Relaxed surfaces of LaOF (R-3m)

Miller indices refer to the conventional cell with roughly a = 4.0 Å, c = 20.2 Å. A slab's termination, or an adsorbate's site, needn't be the most stable one. Unless it was free, the lattice is the bulk crystal's, which may come from another functional.

A (0001) slab (4 F, 4 La and 4 O atoms), relaxed in r2SCAN+rVV10:
12
Lattice="4.0354 0 0 -2.0177 3.4947 0 0 0 27.5703" pbc="T T F"
F 0 0 7.869
La 2.018 1.165 8.922
O 0 2.33 9.568
O 2.018 1.165 11.297
La 0 2.33 11.942
F 0 0 13.03
F 0 2.33 14.54
La 0 0 15.628
O 2.018 1.165 16.273
O 0 0 18.002
La 2.018 1.165 18.649
F 0 2.33 19.701

A (0001) slab (6 F, 6 La and 6 O atoms), relaxed in r2SCAN+rVV10 with the first 8 atoms held:
18
Lattice="4.0354 0 0 -2.0177 3.4947 0 0 0 34.2827" pbc="T T F"
F 0 0 13.038
F 0 2.33 14.532
La 0 0 15.623
O 2.018 1.165 16.253
O 0 0 18.029
La 2.018 1.165 18.66
F 0 2.33 19.75
F 2.018 1.165 21.245
F 0 0 7.869
La 2.018 1.165 8.922
O 0 2.33 9.568
O 2.018 1.165 11.297
La 0 2.33 11.942
La 0 2.33 22.34
O 0 0 22.986
O 0 2.33 24.715
La 0 0 25.361
F 2.018 1.165 26.414
